Relaxed point defects in SnCaTe2 (P4/mmm)

Each is one defect in a periodic cell, named by the atoms that it adds and removes. Nearby atoms may have rearranged, and its site needn't be the most stable one. Unless it was free, the lattice is the bulk crystal's, which may come from another functional.

One Te vacancy (Ca12Sn12Te23, charge +2), relaxed in r2SCAN+rVV10:
47
Lattice="-4.4884 -8.9769 -6.3612 4.4884 -8.9769 6.3612 -8.9769 4.4884 6.3612" pbc="T T T"
Te -4.458 -8.944 -3.191
Ca -6.744 -6.72 -3.219
Ca -2.232 -6.729 -3.052
Sn -4.478 -13.437 0.002
Sn -0.143 -13.366 -0.009
Te -2.234 -11.243 -0.011
Sn -4.49 -8.976 0.013
Te -2.252 -6.758 0.039
Te -11.201 -6.729 -0.013
Te -6.744 -6.706 -0.011
Sn -8.831 -4.584 0.019
Sn -4.495 -4.515 0.014
Te -6.688 -2.279 -0.003
Te -2.169 -2.195 -0.025
Sn -0.053 -0.065 -0.018
Ca -6.749 -11.225 3.036
Ca -11.215 -6.737 3.142
Ca -2.233 -2.229 3.145
Te 0.023 -13.486 3.155
Te -4.51 -13.441 3.176
Ca -2.232 -11.232 3.199
Te -8.967 -8.988 3.184
Te -4.519 -9.01 3.163
Te -0.008 -8.981 3.173
Ca -6.739 -6.724 3.195
Ca -2.255 -6.744 3.196
Ca 2.231 -6.73 3.175
Te -8.986 -4.474 3.15
Te -4.485 -4.492 3.174
Te -0.002 -4.482 3.164
Ca -6.719 -2.245 3.167
Te -8.986 -0.011 3.164
Te -4.485 0.006 3.164
Te 2.203 -6.694 6.348
Sn -4.529 -4.48 6.35
Te -6.732 -2.244 6.35
Te -2.237 -2.216 6.304
Sn -4.536 -0.019 6.342
Sn 0.003 -8.975 6.365
Sn -4.429 -8.914 6.4
Te -2.317 -6.78 6.367
Te -6.749 -6.736 6.353
Sn -8.924 -4.468 6.393
Sn -8.934 -0.008 6.393
Ca -6.73 -6.722 9.516
Ca -2.248 -6.739 9.548
Te -4.482 -4.478 9.534

One Te vacancy (Ca12Sn12Te23, charge -2), relaxed in r2SCAN+rVV10:
47
Lattice="-4.4884 -8.9769 -6.3612 4.4884 -8.9769 6.3612 -8.9769 4.4884 6.3612" pbc="T T T"
Te -4.447 -8.957 -3.19
Ca -6.738 -6.725 -3.152
Ca -2.236 -6.733 -3.098
Sn -8.918 -8.971 -0.052
Sn -9.916 -3.509 -0.129
Te -2.153 -15.773 0.025
Sn -0.054 -13.466 -0.015
Te -2.149 -11.363 -0.005
Te -6.679 -11.268 0.009
Sn -4.551 -8.877 -0.041
Te -6.663 -6.785 0
Te -2.228 -6.731 0.024
Sn -4.423 -4.402 0.008
Te -6.695 -2.266 -0.009
Te -2.174 -2.175 0
Te -9.006 -4.464 3.122
Te 0.025 -13.481 3.176
Ca -6.749 -11.196 3.197
Ca -2.239 -11.248 3.187
Te -8.964 -8.987 3.186
Te -4.485 -8.983 3.162
Te 0.004 -8.999 3.184
Ca 2.249 -6.757 3.203
Ca -11.202 -6.746 3.173
Ca -6.741 -6.709 3.157
Ca -2.235 -6.743 3.206
Te -4.477 -4.48 3.179
Te 0.014 -4.51 3.244
Ca -6.74 -2.249 3.177
Ca -2.211 -2.239 3.167
Te -8.99 -0.025 3.178
Te -4.472 -0.008 3.188
Te -4.547 -13.425 3.363
Sn -4.714 -9.399 6.206
Sn -8.954 -4.552 6.235
Sn -8.538 -13.255 6.316
Sn 0.011 -9.093 6.293
Te -6.715 -6.77 6.333
Sn -8.858 0.009 6.334
Te -2.273 -6.79 6.363
Sn -4.448 -4.568 6.368
Sn -0.063 -4.628 6.402
Te -6.717 -2.281 6.365
Te -6.673 2.169 6.356
Ca -2.248 -6.757 9.544
Ca -6.711 -6.731 9.544
Te -4.464 -4.49 9.537

One Te vacancy (Ca12Sn12Te23, charge -1, atomic moments summing to 0.4 μB), loosely relaxed in r2SCAN+rVV10:
47
Lattice="-4.4884 -8.9769 -6.3612 4.4884 -8.9769 6.3612 -8.9769 4.4884 6.3612" pbc="T T T"
Te -4.454 -8.953 -3.183
Ca -2.18 -6.783 -3.083
Ca -6.747 -6.71 -3.127
Sn -4.581 -8.832 -0.101
Te -2.174 -15.751 0.037
Te -2.054 -11.429 0.031
Te -6.681 -6.76 0.018
Te -2.24 -6.754 0.037
Sn -4.378 -4.481 -0.007
Te -6.678 -2.269 0.019
Te -2.197 -2.23 -0.003
Ca -6.78 -11.174 2.99
Te 0.05 -13.522 3.201
Ca -2.219 -11.269 3.216
Te -8.975 -8.988 3.193
Te -4.462 -9.005 3.167
Te 0.012 -9.007 3.235
Ca -2.224 -6.758 3.216
Ca 2.246 -6.765 3.218
Ca -11.199 -6.74 3.202
Ca -6.716 -6.732 3.185
Te -8.953 -4.52 3.196
Te -4.457 -4.495 3.187
Ca -6.72 -2.272 3.197
Ca -2.211 -2.239 3.156
Te -8.963 -0.028 3.236
Te -4.462 -0.004 3.212
Te 0.015 -4.513 3.296
Te -4.596 -13.368 3.604
Sn -5.871 -12.062 6.065
Sn -8.656 -13.413 6.23
Sn -4.541 -9.307 6.181
Sn -8.916 -4.588 6.233
Sn -0.027 -9.072 6.29
Sn -8.977 -9.046 6.312
Sn -4.454 -4.551 6.31
Sn -0.002 -4.612 6.321
Te -2.194 -2.274 6.293
Sn -8.857 0.019 6.286
Sn -4.413 -0.038 6.282
Te -6.691 -6.76 6.354
Te -2.256 -6.761 6.383
Te -6.713 -2.269 6.376
Te -6.693 2.185 6.371
Te -4.475 -4.511 9.52
Ca -6.72 -6.755 9.553
Ca -2.23 -6.753 9.565

One Te vacancy (Ca12Sn12Te23, charge -3, atomic moments summing to 0.5 μB), relaxed in r2SCAN+rVV10:
47
Lattice="-4.4884 -8.9769 -6.3612 4.4884 -8.9769 6.3612 -8.9769 4.4884 6.3612" pbc="T T T"
Te -4.476 -9.032 -3.171
Ca -6.707 -6.764 -3.156
Te -2.164 -15.776 0.004
Te -2.111 -11.352 -0.005
Sn -8.896 -8.976 -0.025
Sn -4.48 -8.974 -0.003
Te -11.124 -6.751 -0.004
Te -6.667 -6.791 -0.004
Te -2.234 -6.749 0.013
Sn -4.426 -4.511 -0.028
Te -6.766 -2.289 -0.001
Te -2.205 -2.279 -0.009
Sn -4.411 -13.534 0.102
Te -4.443 -13.501 3.149
Ca -6.711 -6.755 3.149
Te 0.047 -4.529 3.125
Te 0.03 -13.496 3.21
Ca -6.678 -11.257 3.174
Ca -2.227 -11.265 3.178
Te -8.94 -9.018 3.151
Te -4.435 -8.981 3.157
Te 0.04 -9.015 3.228
Ca -11.174 -6.754 3.178
Ca -2.196 -6.761 3.187
Te -8.951 -4.526 3.207
Te -4.454 -4.52 3.184
Ca -11.185 -2.283 3.182
Ca -6.733 -2.295 3.16
Ca -2.202 -2.292 3.154
Te -4.456 -0.051 3.192
Te -8.928 -0.015 3.178
Sn -8.984 -4.585 6.242
Sn -8.716 -9.297 6.313
Sn -0.076 -9.082 6.319
Te -6.707 -6.764 6.35
Te -2.185 -2.292 6.334
Sn -8.733 -13.356 6.356
Sn -6.615 -11.326 6.36
Sn -4.586 -9.199 6.371
Te -2.207 -6.768 6.365
Sn -4.459 -4.541 6.358
Te -6.691 -2.289 6.356
Sn -8.835 0.053 6.372
Ca -6.697 -6.772 9.544
Te -4.456 -4.529 9.51
Ca -6.695 -2.286 9.54
Ca -2.182 -6.747 9.556

One Ca vacancy (Ca11Sn12Te24, charge -2), relaxed in r2SCAN+rVV10:
47
Lattice="-4.4884 -8.9769 -6.3612 4.4884 -8.9769 6.3612 -8.9769 4.4884 6.3612" pbc="T T T"
Sn -4.452 -8.944 -6.265
Ca -2.249 -11.161 -3.182
Te -4.511 -8.991 -3.196
Ca -6.683 -6.732 -3.182
Sn -0.055 -8.935 -0.076
Sn -4.444 -4.519 -0.059
Te -2.24 -15.706 -0.004
Te -6.729 -11.212 -0.001
Te -2.243 -11.221 -0.006
Sn -8.969 -8.965 0.012
Sn -4.454 -8.932 -0.05
Te -11.22 -6.732 0.003
Te -6.733 -6.725 -0.013
Te -2.238 -6.723 -0.038
Te -6.731 -2.247 -0.001
Te -2.243 -2.243 -0.015
Sn 0.047 -13.495 0.083
Sn -9.03 -4.444 0.071
Ca -2.244 -6.727 3.136
Te -4.489 -13.471 3.174
Te -0.023 -13.446 3.172
Ca -6.733 -11.221 3.208
Ca -2.241 -11.223 3.176
Te -8.991 -8.976 3.169
Te -4.486 -8.974 3.168
Te 0.009 -8.974 3.179
Ca -6.737 -6.727 3.172
Te -8.958 -4.503 3.174
Te -4.489 -4.481 3.172
Te 0.013 -4.49 3.174
Ca -6.78 -2.24 3.169
Ca -2.239 -2.239 3.17
Te -8.958 0.016 3.182
Te -4.487 0.004 3.172
Te -2.24 -6.735 6.344
Sn -9.021 -0.023 6.29
Te -6.739 -11.223 6.384
Sn -4.528 -9.009 6.44
Sn -0.012 -8.978 6.35
Te -6.734 -6.728 6.358
Sn -4.488 -4.48 6.372
Sn -0.006 -4.484 6.364
Te -6.731 -2.242 6.352
Ca -6.73 -6.789 9.531
Ca -2.251 -6.735 9.536
Te -4.501 -4.487 9.528
Ca -6.731 -2.244 9.535

One Sn vacancy (Ca12Sn11Te24, charge -2), relaxed in r2SCAN+rVV10:
47
Lattice="-4.4884 -8.9769 -6.3612 4.4884 -8.9769 6.3612 -8.9769 4.4884 6.3612" pbc="T T T"
Ca -2.267 -11.209 -3.212
Te -4.495 -8.985 -3.16
Ca -2.27 -6.753 -3.207
Ca -6.711 -6.75 -3.218
Sn -4.537 -8.998 -0.129
Sn -0.015 -13.513 0.013
Te -2.244 -11.225 -0.01
Sn 0 -8.979 -0.001
Sn -9.035 -8.906 0.003
Te -11.225 -6.717 -0.005
Te -6.762 -6.722 -0.02
Te -2.237 -6.747 -0.007
Sn -9.008 -4.517 -0.015
Sn -4.375 -4.418 0.031
Te -2.212 -2.228 -0.009
Te 0.004 -13.455 3.134
Te -4.485 -4.492 3.107
Te -4.48 -13.472 3.179
Ca -6.744 -11.232 3.178
Ca -2.247 -11.221 3.177
Te -8.981 -8.963 3.15
Te -4.486 -8.979 3.238
Te 0 -8.98 3.168
Ca -6.722 -6.735 3.162
Ca -2.249 -6.736 3.183
Te -8.975 -4.493 3.174
Te 0.009 -4.507 3.19
Ca -6.726 -2.251 3.167
Ca -2.225 -2.24 3.166
Te -8.978 -0.015 3.21
Te -4.491 -0.001 3.162
Sn -4.601 -9.054 6.322
Te 2.251 -6.754 6.347
Sn -8.965 0.042 6.341
Te -6.764 -11.245 6.354
Te -2.241 -11.223 6.351
Sn 0.031 -8.953 6.372
Te -2.21 -6.75 6.366
Te -6.736 -6.722 6.35
Sn 0.06 -4.564 6.35
Te -6.729 -2.247 6.353
Te -2.241 -2.245 6.352
Sn -4.439 -4.471 6.479
Te -4.48 -4.484 9.509
Ca -6.703 -6.718 9.552
Ca -2.261 -6.722 9.562
Ca -6.708 -2.262 9.556

One interstitial Te atom (Ca12Sn12Te25, charge -2), loosely relaxed in r2SCAN+rVV10:
49
Lattice="-4.4884 -8.9769 -6.3612 4.4884 -8.9769 6.3612 -8.9769 4.4884 6.3612" pbc="T T T"
Ca -6.825 -6.644 -3.136
Ca -2.344 -6.506 -3.088
Ca -2.211 -11.459 -2.91
Te -4.906 -8.91 -2.736
Sn -9.181 -4.413 -0.154
Sn -0.089 -13.37 -0.065
Te -2.149 -15.776 0.018
Sn -4.38 -13.505 -0.042
Te -2.297 -6.781 0.006
Sn -4.477 -4.505 -0.004
Te -2.185 -2.257 0.013
Te -2.338 -11.059 0.122
Sn 0.069 -8.974 0.107
Sn -4.699 -8.899 0.102
Te -6.898 -6.596 0.088
Te -6.751 -2.232 0.065
Te -11.217 -4.553 1.885
Te -4.528 -13.447 2.974
Ca -6.726 -11.203 3.045
Te -4.426 -4.515 3.038
Te -0.072 -13.375 3.098
Te -8.942 -8.992 3.078
Ca -2.207 -6.753 3.132
Te 0.022 -4.539 3.073
Te -4.465 -0.026 3.134
Ca 2.266 -11.221 3.217
Ca -2.254 -2.297 3.163
Ca -6.653 -2.223 3.248
Te -8.987 -0.021 3.158
Ca -2.266 -11.192 3.26
Te -4.435 -8.977 3.306
Te 0.042 -8.979 3.334
Ca -6.646 -6.787 3.254
Te -8.56 -4.511 3.64
Te -6.709 1.918 5.953
Te -6.823 -10.868 6.068
Sn -8.743 -13.546 6.178
Te -2.19 -6.726 6.249
Sn -4.437 -0.062 6.236
Sn -0.013 -8.998 6.336
Sn -4.53 -4.511 6.305
Te -2.249 -2.365 6.31
Sn -8.985 -0.025 6.319
Sn -4.469 -8.961 6.361
Te -6.729 -6.76 6.449
Te -6.691 -2.24 6.417
Ca -2.24 -6.784 9.325
Te -4.473 -4.508 9.308
Ca -6.686 -2.268 9.567

One interstitial Te atom (Ca12Sn12Te25, charge -1, atomic moments summing to 0.5 μB), loosely relaxed in r2SCAN+rVV10:
49
Lattice="-4.4884 -8.9769 -6.3612 4.4884 -8.9769 6.3612 -8.9769 4.4884 6.3612" pbc="T T T"
Ca -2.511 -11.467 -3.254
Ca -6.775 -6.663 -3.189
Ca -2.537 -6.455 -3.22
Te -4.692 -8.97 -3.074
Sn -9.01 -4.436 -0.318
Sn -0.081 -13.387 -0.075
Te -2.33 -11.15 -0.083
Sn -4.615 -8.966 -0.062
Te -2.287 -6.805 -0.073
Sn -0.069 -4.511 -0.064
Te -6.827 -6.642 0.019
Sn -13.307 -4.511 0.041
Sn -4.435 -4.472 0.044
Te -6.761 -2.28 0.027
Te -2.248 -2.22 -0.001
Sn -0.007 -9.002 0.214
Te -10.223 -4.455 2.311
Te -4.556 -13.468 2.898
Te -0.147 -13.326 3.102
Ca -6.814 -11.241 3.068
Ca -2.302 -11.211 3.149
Te -9.029 -8.944 3.128
Ca -2.309 -6.811 3.124
Te -0.136 -4.616 3.059
Te -4.415 -4.509 3.069
Ca -2.297 -2.258 3.147
Ca 2.222 -11.204 3.219
Te -4.467 -9.099 3.21
Ca -6.569 -6.986 3.169
Ca 2.226 -6.752 3.206
Ca -6.57 -2.028 3.208
Te -9.034 -0.041 3.159
Te -4.451 0.099 3.207
Te -0.025 -8.978 3.368
Te -8.002 -4.526 3.852
Te -6.853 -11.05 6.165
Te -6.808 2.095 6.179
Te -2.297 -6.732 6.298
Sn 0.031 -4.534 6.259
Te -2.31 -2.29 6.3
Sn -4.465 -0.007 6.34
Sn -4.481 -9.016 6.378
Sn -0.038 -8.95 6.375
Te 2.249 -6.755 6.352
Sn -4.58 -4.484 6.372
Te -6.731 -2.173 6.444
Te -6.721 -6.826 6.459
Ca -2.316 -6.735 9.437
Te -4.529 -4.498 9.5

One interstitial Ca atom (Ca13Sn12Te24, charge +2), relaxed in r2SCAN+rVV10:
49
Lattice="-4.4884 -8.9769 -6.3612 4.4884 -8.9769 6.3612 -8.9769 4.4884 6.3612" pbc="T T T"
Ca -6.691 -6.786 -3.202
Te -4.427 -9.002 -3.058
Ca -2.212 -11.48 -2.961
Ca -2.259 -6.476 -2.95
Sn -8.561 -4.512 -0.313
Sn -0.039 -4.543 -0.054
Sn -0.032 -13.37 -0.008
Te -6.655 -11.294 0.017
Sn -4.446 -9.036 0.039
Te -6.708 -6.749 -0.016
Sn -4.496 -4.528 -0.023
Te -2.275 -2.266 -0.004
Te -6.721 -2.208 0.033
Te -2.314 -11.163 0.1
Sn -0.028 -8.964 0.052
Te -2.308 -6.75 0.109
Ca -11.219 -4.491 1.207
Te -4.417 -13.488 3.149
Te -0.066 -13.413 3.213
Ca -6.69 -11.246 3.21
Ca -2.254 -11.151 3.244
Ca 2.215 -11.207 3.174
Te -8.927 -9.042 3.2
Te -4.511 -8.956 3.248
Te 0.001 -8.953 3.249
Ca -6.762 -6.727 3.199
Te -4.509 -4.487 3.186
Te -0.038 -4.53 3.202
Ca -2.236 -2.256 3.189
Ca -6.745 -2.237 3.207
Te -4.455 -0.03 3.208
Te -8.949 0.051 3.209
Ca -2.274 -6.748 3.26
Te -9.03 -4.479 3.303
Sn 4.08 -8.972 6.022
Sn -4.515 -4.487 6.229
Sn -0.044 -4.457 6.241
Te -6.776 -10.85 6.339
Sn -4.465 -8.884 6.331
Sn -0.024 -8.908 6.348
Te 2.236 -6.727 6.327
Sn -4.432 -0.125 6.332
Te -6.664 1.866 6.343
Te -6.759 -6.679 6.365
Te -2.202 -6.694 6.414
Te -6.735 -2.284 6.354
Te -4.485 -4.5 9.492
Ca -6.733 -2.258 9.507
Ca -2.193 -6.748 9.583

One interstitial Sn atom (Ca12Sn13Te24, charge +4), relaxed in r2SCAN+rVV10:
49
Lattice="-4.4884 -8.9769 -6.3612 4.4884 -8.9769 6.3612 -8.9769 4.4884 6.3612" pbc="T T T"
Ca -6.687 -6.784 -3.195
Te -4.354 -9.015 -3.061
Ca -2.191 -11.412 -3.016
Ca -2.242 -6.552 -3.012
Sn -8.577 -4.486 -0.244
Sn -0.104 -4.579 -0.072
Te -2.208 -15.65 -0.014
Sn -0.033 -13.343 0.035
Te -6.661 -11.305 0.024
Te -6.744 -6.802 -0.017
Sn -4.548 -4.552 -0.027
Te -2.286 -2.307 -0.008
Te -2.273 -11.193 0.088
Sn -4.387 -9.049 0.081
Sn -0.014 -8.969 0.072
Te -2.304 -6.766 0.092
Sn -11.365 -4.508 0.94
Ca 2.206 -11.219 3.141
Te -4.423 -13.478 3.181
Te -0.054 -13.436 3.227
Ca -6.68 -11.236 3.235
Ca -2.233 -11.154 3.235
Te -8.921 -9.042 3.224
Te 0.022 -8.951 3.192
Te -4.504 -8.942 3.237
Ca -6.774 -6.711 3.183
Te -9.104 -4.472 3.2
Te -4.507 -4.482 3.19
Te -0.02 -4.505 3.194
Ca -2.234 -2.252 3.187
Ca -6.753 -2.236 3.201
Te -4.456 -0.019 3.215
Te -8.954 0.056 3.193
Ca -2.25 -6.734 3.251
Sn 3.971 -9.01 5.982
Sn -4.574 -4.473 6.222
Sn -0.054 -4.441 6.218
Te -6.752 -6.657 6.34
Te -6.748 -2.292 6.346
Te -2.24 -11.154 6.394
Te -6.688 -10.772 6.432
Sn -0.025 -8.904 6.439
Sn -4.368 -8.843 6.359
Te -2.204 -6.65 6.426
Sn -4.381 -0.181 6.441
Te -6.679 1.766 6.428
Te -4.472 -4.496 9.52
Ca -6.735 -2.239 9.5
Ca -2.184 -6.743 9.606

One interstitial Sn atom (Ca12Sn13Te24, charge +2), relaxed in r2SCAN+rVV10:
49
Lattice="-4.4884 -8.9769 -6.3612 4.4884 -8.9769 6.3612 -8.9769 4.4884 6.3612" pbc="T T T"
Ca -6.731 -6.76 -3.162
Ca -2.231 -11.267 -3.081
Ca -2.259 -6.672 -3.067
Te -4.549 -9.002 -2.978
Sn -8.58 -4.478 -0.254
Sn -0.078 -13.311 -0.079
Sn -4.495 -4.557 -0.066
Sn -0.057 -4.576 -0.072
Te -2.222 -15.694 -0.001
Te -6.648 -11.316 0.041
Sn -4.472 -9.024 0.034
Te -6.741 -6.747 0.029
Te -2.273 -2.293 0.016
Te -6.716 -2.204 0.042
Te -2.317 -11.128 0.067
Te -2.308 -6.762 0.062
Sn -11.271 -4.482 1.004
Te -4.466 -13.463 3.218
Te -0.041 -13.465 3.226
Ca -6.724 -11.207 3.209
Ca -2.237 -11.174 3.234
Ca 2.213 -11.248 3.196
Te -8.977 -8.975 3.209
Ca -6.741 -6.733 3.244
Ca -2.244 -6.736 3.235
Te -4.494 -4.498 3.201
Te 0.007 -4.493 3.228
Ca -2.246 -2.275 3.217
Ca -6.73 -2.239 3.232
Te -8.986 -0.002 3.235
Te -4.462 -0.032 3.231
Te -4.492 -8.963 3.273
Te 0.02 -8.959 3.28
Te -8.923 -4.474 3.393
Sn 4.063 -9.009 6.022
Sn -4.528 -4.493 6.218
Sn -0.002 -4.439 6.247
Te -6.807 -10.771 6.299
Sn -4.418 -8.885 6.346
Sn -0.02 -8.91 6.305
Sn -4.389 -0.153 6.298
Te -6.649 1.802 6.292
Te -6.735 -6.678 6.406
Te -2.181 -6.682 6.397
Sn -8.93 -4.479 6.382
Te -6.708 -2.291 6.381
Te -4.493 -4.505 9.532
Ca -6.729 -2.232 9.533
Ca -2.221 -6.773 9.553

One interstitial Sn atom (Ca12Sn13Te24, charge +3, atomic moments summing to 0.6 μB), relaxed in r2SCAN+rVV10:
49
Lattice="-4.4884 -8.9769 -6.3612 4.4884 -8.9769 6.3612 -8.9769 4.4884 6.3612" pbc="T T T"
Ca -6.71 -6.772 -3.174
Ca -2.201 -11.345 -3.046
Te -4.448 -9.008 -3.009
Ca -2.241 -6.609 -3.042
Sn -8.597 -4.478 -0.213
Sn -4.53 -4.557 -0.056
Sn -0.072 -4.579 -0.065
Te -2.222 -15.668 -0.005
Sn -0.054 -13.33 -0.029
Te -6.649 -11.307 0.037
Sn 0.011 -8.964 0.015
Te -6.738 -6.774 0.009
Te -2.286 -2.306 0.002
Te -6.717 -2.191 0.043
Te -2.294 -11.16 0.083
Sn -4.425 -9.031 0.071
Te -2.306 -6.761 0.074
Sn -11.388 -4.5 0.963
Te -4.441 -13.471 3.214
Te -0.048 -13.455 3.224
Ca -6.696 -11.222 3.231
Ca -2.232 -11.168 3.241
Ca 2.205 -11.237 3.167
Te -8.942 -9.013 3.215
Te 0.023 -8.954 3.245
Ca -6.753 -6.725 3.217
Ca -2.243 -6.736 3.241
Te -4.496 -4.492 3.189
Te -0.006 -4.496 3.211
Ca -2.237 -2.263 3.202
Ca -6.736 -2.238 3.219
Te -8.966 0.031 3.216
Te -4.453 -0.027 3.226
Te -4.494 -8.953 3.259
Te -9.003 -4.473 3.298
Sn 3.982 -9.011 5.975
Sn -4.548 -4.484 6.204
Sn -0.024 -4.436 6.24
Sn -0.026 -8.909 6.34
Sn -4.38 -0.166 6.349
Te -6.744 -10.767 6.373
Sn -4.387 -8.861 6.362
Te -6.741 -6.665 6.374
Te -2.185 -6.664 6.413
Te -6.725 -2.292 6.364
Te -6.657 1.778 6.363
Te -4.485 -4.499 9.509
Ca -6.735 -2.231 9.517
Ca -2.195 -6.758 9.583

One interstitial Sn atom (Ca12Sn13Te24, charge +1, atomic moments summing to 0.6 μB), loosely relaxed in r2SCAN+rVV10:
49
Lattice="-4.4884 -8.9769 -6.3612 4.4884 -8.9769 6.3612 -8.9769 4.4884 6.3612" pbc="T T T"
Ca -2.26 -11.216 -3.111
Ca -6.731 -6.759 -3.137
Ca -2.28 -6.722 -3.107
Te -4.582 -8.998 -2.911
Sn -8.561 -4.474 -0.327
Sn -4.472 -13.404 -0.092
Te -2.201 -15.698 0.007
Sn -0.101 -13.308 -0.04
Te -6.658 -11.317 0.043
Sn -0.004 -8.96 0.016
Te -2.329 -6.754 0.043
Sn -4.512 -4.579 -0.045
Sn -0.042 -4.587 -0.011
Te -2.246 -2.287 0.021
Te -2.323 -11.137 0.061
Sn -4.511 -9.026 0.057
Te -6.723 -6.802 0.066
Sn -11.153 -4.472 0.933
Te -4.486 -13.466 3.105
Te -0.043 -13.462 3.211
Ca 2.219 -11.259 3.205
Ca -6.718 -11.196 3.199
Ca -2.241 -11.18 3.235
Te -8.99 -8.966 3.216
Ca -6.74 -6.742 3.248
Ca -2.237 -6.736 3.213
Ca 2.246 -6.712 3.183
Te -4.497 -4.503 3.194
Te 0.007 -4.497 3.185
Ca -2.241 -2.272 3.22
Ca -6.731 -2.232 3.227
Te -8.998 -0.014 3.236
Te -4.459 -0.032 3.24
Te -4.479 -8.963 3.287
Te 0.025 -8.961 3.298
Te -8.905 -4.478 3.413
Sn 4.106 -8.993 6.076
Sn -4.525 -4.506 6.241
Te -6.672 1.777 6.24
Te -6.798 -10.738 6.291
Sn -0.049 -8.923 6.313
Sn -4.407 -0.153 6.315
Te -2.204 -11.124 6.416
Sn -4.416 -8.869 6.371
Te -6.745 -6.665 6.415
Te -2.172 -6.665 6.381
Te -6.712 -2.322 6.39
Ca -2.22 -6.782 9.516
Te -4.492 -4.507 9.535

Te in place of one Ca atom (Ca11Sn12Te25, charge -2), relaxed in r2SCAN+rVV10:
48
Lattice="-4.4884 -8.9769 -6.3612 4.4884 -8.9769 6.3612 -8.9769 4.4884 6.3612" pbc="T T T"
Te -3.312 -7.784 -3.965
Ca -2.27 -10.994 -3.19
Ca -6.485 -6.766 -3.206
Te -4.902 -9.41 -2.44
Sn -4.405 -4.487 -0.085
Te -2.213 -15.676 -0.035
Sn -4.428 -13.437 -0.032
Te -2.214 -11.181 0.044
Sn -8.942 -8.941 -0.017
Te -11.18 -6.702 -0.019
Te -6.717 -6.704 0.026
Te -2.236 -6.728 -0.047
Sn -8.906 -4.422 0.018
Te -6.689 -2.201 0.038
Te -2.187 -2.184 0.013
Sn -4.404 -8.871 0.376
Ca -6.694 -11.196 3.069
Ca -2.205 -6.712 3.15
Te -4.554 -4.576 3.094
Ca -2.449 -2.444 3.111
Te -4.423 -13.471 3.197
Te -0.027 -13.268 3.164
Ca -2.243 -11.161 3.22
Te -9.012 -8.946 3.159
Te 0.036 -8.931 3.187
Ca -6.748 -6.792 3.206
Te -8.803 -4.517 3.208
Te 0.033 -4.473 3.21
Ca -6.75 -2.201 3.191
Te -4.462 0.033 3.163
Te -8.953 0.037 3.291
Te -4.464 -8.955 3.468
Te -6.596 -11.078 6.138
Sn -8.799 -13.316 6.23
Sn 0.043 -8.928 6.327
Sn -4.479 -4.48 6.333
Sn -8.964 -4.43 6.262
Te -2.302 -2.3 6.329
Sn -8.944 0.042 6.324
Sn -8.923 -8.909 6.428
Te -6.726 -6.715 6.397
Te -2.202 -6.687 6.35
Te -6.721 -2.211 6.352
Sn -4.427 -8.907 6.549
Te -4.472 -4.452 9.363
Ca -2.213 -6.711 9.536
Ca -6.72 -2.214 9.518
Ca -6.696 -6.728 9.555

Te in place of one Ca atom (Ca11Sn12Te25, charge -4), loosely relaxed in r2SCAN+rVV10:
48
Lattice="-4.4884 -8.9769 -6.3612 4.4884 -8.9769 6.3612 -8.9769 4.4884 6.3612" pbc="T T T"
Te -3.235 -6.714 -3.839
Ca -6.345 -6.744 -3.191
Te -4.746 -9.554 -2.92
Te -2.201 -15.697 -0.018
Sn -4.392 -13.503 -0.022
Te -2.219 -11.234 0.039
Sn -4.365 -9.026 -0.018
Sn -0.024 -8.965 -0.016
Sn -8.914 -8.933 0.044
Te -6.696 -6.763 -0.02
Te -11.161 -6.712 0.036
Te -2.244 -6.727 -0.02
Sn -8.855 -4.493 0.023
Sn -4.388 -4.456 0.004
Te -2.21 -2.223 0.003
Te -6.74 -2.183 0.066
Sn -13.002 -4.122 0.533
Ca -6.718 -11.269 2.826
Te -4.416 -13.54 3.088
Te -8.985 -9.027 3.097
Te -0.025 -8.891 3.145
Ca -2.28 -6.713 3.142
Te -9.001 -4.486 3.149
Ca -2.476 -2.457 3.099
Te -4.475 0.02 3.112
Ca 2.25 -11.185 3.215
Ca -2.493 -10.994 3.212
Te -4.597 -8.855 3.191
Ca -11.19 -6.774 3.222
Ca -6.863 -6.736 3.178
Te -4.622 -4.58 3.223
Te 0 -4.566 3.159
Ca -6.812 -2.215 3.196
Te -8.951 0.069 3.23
Te -0.294 -12.887 3.433
Te -6.371 -11.238 5.727
Te -2.293 -2.325 6.206
Te -2.227 -6.72 6.349
Sn -8.95 0.007 6.335
Sn 0.104 -8.942 6.406
Te -6.746 -6.737 6.41
Te -6.745 -2.229 6.354
Sn -4.475 -8.972 6.472
Sn -4.489 -4.529 6.468
Sn -8.542 -9.327 6.901
Te -4.49 -4.482 9.525
Ca -6.722 -2.259 9.53
Ca -2.229 -6.709 9.552

Te in place of one Ca atom (Ca11Sn12Te25, charge -1, atomic moments summing to 0.6 μB), relaxed in r2SCAN+rVV10:
48
Lattice="-4.4884 -8.9769 -6.3612 4.4884 -8.9769 6.3612 -8.9769 4.4884 6.3612" pbc="T T T"
Te -3.31 -7.785 -4.016
Ca -2.263 -10.993 -3.189
Ca -6.508 -6.762 -3.208
Te -4.892 -9.386 -2.437
Te -2.225 -6.7 -0.059
Sn -4.436 -4.49 -0.098
Te -2.22 -15.67 -0.039
Sn -4.432 -13.424 -0.012
Te -2.208 -11.179 0.049
Sn -8.934 -8.947 -0.017
Te -11.191 -6.699 -0.013
Te -6.708 -6.709 0.02
Sn -8.913 -4.42 0.045
Te -6.689 -2.211 0.035
Te -2.198 -2.209 0.013
Sn -4.325 -8.846 0.383
Ca -6.706 -11.197 3.094
Te -4.547 -4.578 3.148
Ca -2.45 -2.433 3.13
Te -4.424 -13.465 3.168
Te -0.019 -13.295 3.191
Ca -2.231 -11.172 3.22
Te -9.014 -8.942 3.176
Te 0.04 -8.932 3.177
Ca -6.76 -6.785 3.196
Ca -2.186 -6.701 3.151
Te -8.811 -4.509 3.191
Te 0.036 -4.451 3.169
Ca -6.749 -2.203 3.186
Te -8.977 0.023 3.243
Te -4.465 0.029 3.162
Te -4.47 -8.952 3.434
Sn -8.919 -13.398 6.198
Te -6.579 -11.049 6.194
Sn 0.04 -8.923 6.332
Sn -4.485 -4.475 6.32
Sn -8.961 -4.425 6.266
Te -2.302 -2.299 6.339
Te -6.712 -2.215 6.349
Sn -8.923 0.029 6.342
Sn -8.907 -8.916 6.421
Te -6.718 -6.722 6.38
Te -2.197 -6.673 6.357
Sn -4.4 -8.908 6.551
Te -4.458 -4.455 9.419
Ca -6.708 -6.734 9.541
Ca -2.21 -6.723 9.537
Ca -6.722 -2.206 9.516
